Relaxed surfaces of BeSiAs2 (P-4m2)

Miller indices refer to the conventional cell with roughly a = 3.8 Å, c = 5.3 Å. A slab's termination, or an adsorbate's site, needn't be the most stable one. Unless it was free, the lattice is the bulk crystal's, which may come from another functional.

A (001) slab (12 As, 6 Be and 6 Si atoms), relaxed in r2SCAN:
24
Lattice="5.3261 0 0 0 5.3261 0 0 0 29.8597" pbc="T T F"
Be 0 0 8.02
As 1.469 1.469 8.098
As 3.857 3.857 8.098
Si 2.663 0 9.59
Si 0 2.663 9.59
As 3.996 1.33 11.047
As 1.33 3.996 11.047
Be 0 0 12.268
Be 2.663 2.663 12.267
As 1.332 1.332 13.49
As 3.994 3.994 13.49
Si 2.663 0 14.93
Si 0 2.663 14.93
As 3.995 1.331 16.369
As 1.331 3.995 16.369
Be 0 0 17.593
Be 2.663 2.663 17.591
As 1.333 1.333 18.813
As 3.993 3.993 18.813
Si 2.663 0 20.269
Si 0 2.663 20.269
As 4.132 1.194 21.762
Be 2.663 2.663 21.84
As 1.194 4.132 21.762

A (001) slab (12 As, 6 Be and 6 Si atoms), relaxed in r2SCAN with the first 8 atoms held:
24
Lattice="3.7661 0 0 0 7.5322 0 0 0 28.6357" pbc="T T F"
Be 0 0 12.267
Be 0 3.766 12.267
As 1.883 0 13.491
As 1.883 3.766 13.491
Si 1.883 1.883 14.93
Si 1.883 5.649 14.93
As 0 1.883 16.369
As 0 5.649 16.369
Be 0 4.604 7.602
Be 0 6.695 7.604
As 1.883 3.699 8.149
As 1.883 0.067 8.153
Si 1.883 1.885 9.64
Si 1.883 5.648 9.551
As 0 5.65 11.031
As 0 1.883 11.067
Be 0 3.767 17.505
Be 0 0.001 17.689
As 1.883 3.768 18.638
As 1.883 0.002 18.995
Si 1.883 2.075 20.251
Si 1.883 5.463 20.252
As 0 2.498 21.712
As 0 5.042 21.714

A (112) slab (14 As, 7 Be and 7 Si atoms), relaxed in r2SCAN:
28
Lattice="5.3261 0 0 0 7.5326 0 0 0 25.3311" pbc="T T F"
As 1.289 3.842 6.803
As 1.256 7.527 6.828
Be 2.375 5.669 7.419
Si 2.342 1.969 7.456
Be 0.115 3.764 8.819
As 4.07 5.559 8.803
Si 0.061 7.521 8.869
As 4.091 1.97 8.988
As 1.384 3.703 10.694
As 1.392 0.065 10.847
Be 2.708 1.893 10.801
Si 2.74 5.644 10.784
As 4.063 1.809 12.585
Be 0.072 0.001 12.666
Si 0.069 3.767 12.666
As 4.063 5.725 12.747
Si 2.74 1.89 14.547
Be 2.708 5.641 14.53
As 1.392 7.468 14.484
As 1.384 3.83 14.637
As 4.091 5.564 16.343
Si 0.061 0.013 16.462
As 4.07 1.975 16.528
Be 0.115 3.769 16.512
Be 2.375 1.864 17.912
Si 2.342 5.565 17.875
As 1.256 0.006 18.503
As 1.289 3.692 18.528

A (100) slab (8 As, 4 Be and 4 Si atoms), relaxed in r2SCAN with the first 8 atoms held:
16
Lattice="3.7661 0 0 0 5.3266 0 0 0 27.0614" pbc="T T F"
Be 0 0 10.706
As 1.883 1.224 10.706
Si 1.883 2.663 12.589
As 0 4.103 12.589
Be 0 0 14.472
As 1.883 1.224 14.472
Si 1.883 2.663 16.355
As 0 4.103 16.355
As 1.883 1.289 6.857
Be 0 0.338 7.346
Si 1.883 2.605 8.747
As 0 4.05 8.84
As 1.883 1.222 18.247
Be 0 5.295 18.297
Si 1.883 3.092 19.621
As 0 4.176 20.421

A (101) slab (10 As, 5 Be and 5 Si atoms), relaxed in r2SCAN with the first 4 atoms held:
20
Lattice="3.7661 0 0 0 6.5235 0 0 0 27.0114" pbc="T T F"
Be 0 0.001 13.09
Si 1.883 3.263 13.09
As 1.883 1 13.797
As 0 4.438 13.921
Si 1.883 1.182 6.725
Be 0 4.385 7.405
As 1.883 5.472 7.623
As 0 2.239 7.73
Be 0 2.19 10.018
Si 1.883 5.448 10.014
As 1.883 3.184 10.712
As 0 0.101 10.838
Si 1.883 1.09 16.176
Be 0 4.39 16.171
As 1.883 5.368 16.836
As 0 2.3 17.029
Si 1.883 5.36 19.219
Be 0 1.91 19.375
As 1.883 3.01 19.552
As 0 6.348 20.261

A (211) slab (14 As, 7 Be and 7 Si atoms), relaxed in r2SCAN with the first 12 atoms held:
28
Lattice="6.5235 0 0 -2.175 7.2117 0 0 0 23.9493" pbc="T T F"
As 6.436 0.053 10.152
As -0.999 3.553 10.217
Si 3.262 2.95 10.586
Be 2.174 6.556 10.586
As 3.35 0.93 11.823
As 2.087 4.642 11.758
Si 1.088 0.328 12.192
Be 0 3.933 12.192
As -0.088 2.02 13.364
As -0.999 5.519 13.428
Be 4.349 1.311 13.797
Si 3.262 4.917 13.797
As 4.19 5.771 6.818
As 5.725 1.009 6.871
Be 2.511 4.715 7.726
Si 3.66 0.91 7.787
As 2.178 2.634 8.448
As 1.03 6.043 8.609
Be -0.002 1.896 8.93
Si -1.257 5.57 8.939
As 3.304 2.89 15.021
As 2.112 6.63 14.978
Si 0.991 2.375 15.493
Be 0.006 5.816 15.534
Be 4.524 4.039 16.476
Si 3.942 6.208 16.455
As 1.316 0.417 16.791
As 0.098 4.002 16.854
